Relaxed structures: amorphous Si82Ti18 oxide

A learned potential made each cell by melting and quenching, and DFT then relaxed it at 0 K.

A cell of the glass, with its volume free (O66Si27Ti6), relaxed in r2SCAN+rVV10:
99
Lattice="11.2588 0 0 0 11.2588 0 0 0 11.2588" pbc="T T T"
O 4.566 8.822 0.123
O 0.558 2.138 0.31
Si 7.021 2.753 0.387
Ti 2.174 5.923 0.487
O 0.516 10.309 0.595
Si 6.519 5.778 0.731
O 8.07 6.205 0.775
O 6.441 4.163 0.965
O 10.588 6.58 1.12
O 7.917 1.988 1.476
O 1.321 4.719 1.487
O 2.828 7.25 1.536
O 5.647 6.685 1.749
Ti 4.428 8.076 1.723
Ti 0.643 3.094 1.813
O 9.995 0.427 2.023
O 10.018 9.042 2.005
Si 10.94 10.386 1.97
Si 9.18 1.768 2.44
O 10.19 3.042 2.416
Si 10.376 7.514 2.422
O 1.89 2.199 2.714
O 4.463 9.35 3.082
O 0.52 7.513 3.233
O 0.733 10.333 3.223
O 9.156 6.956 3.327
O 3.92 0.678 3.445
O 8.604 1.63 3.932
Si 2.976 1.917 3.86
O 3.878 3.256 4.122
Si 4.648 10.63 4.069
Ti 0.948 8.877 4.329
O 8.109 9.188 4.273
O 6.215 10.973 4.315
O 6.74 6.923 4.533
Si 8.212 7.588 4.465
O 2.096 1.614 5.184
Si 7.324 10.243 5.232
O 10.744 0.934 5.284
O 2.421 8.428 5.294
Si 9.167 1.311 5.403
Si 3.739 4.235 5.407
O 2.23 4.83 5.373
O 4.811 5.448 5.5
O 10.824 8.797 5.486
O 4.051 10.413 5.573
Si 6.293 6.03 5.816
O 11.247 6.184 5.783
O 8.345 0.023 5.927
O 7.328 4.78 5.89
O 8.855 7.238 5.936
Si 0.944 0.847 6
O 1.494 10.586 6.232
O 8.848 2.593 6.347
Si 10.41 7.462 6.296
Si 2.855 9.631 6.319
O 6.611 9.411 6.413
Si 1.196 5.372 6.481
O 3.916 3.286 6.709
Si 7.795 3.667 6.955
O 6.388 6.94 7.179
O 0.515 4.18 7.321
O 0.708 1.556 7.409
O 6.445 2.929 7.473
O 1.956 6.39 7.472
Si 6.823 8.443 7.681
O 3.176 9.108 7.807
O 10.7 7.692 7.893
Si 4.937 3.273 7.952
O 8.504 4.425 8.206
Si 0.469 2.885 8.261
O 8.329 8.73 8.257
O 4.83 4.749 8.611
Ti 2.062 7.457 8.907
O 5.827 8.891 8.868
O 4.492 2.146 8.975
O 10.313 2.763 9.05
Si 9.737 8.46 8.989
O 1.658 2.935 9.364
O 3.824 7.128 9.379
Si 9.144 3.761 9.543
O 10.616 9.731 9.501
Ti 4.262 9.295 9.614
O 1.267 0.357 9.773
Si 4.585 5.741 9.843
O 4.465 11.044 9.921
O 1.92 9.091 9.952
O 1.314 6.476 10.209
O 9.452 7.49 10.219
O 7.955 3.014 10.34
Si 0.744 10.169 10.267
Si 4.525 1.339 10.36
Si 1.683 1.753 10.483
O 9.809 4.89 10.493
O 6.025 6.1 10.467
O 3.631 5.104 10.999
O 3.15 1.673 11.159
O 5.8 1.77 11.242
Si 9.469 6.27 11.25
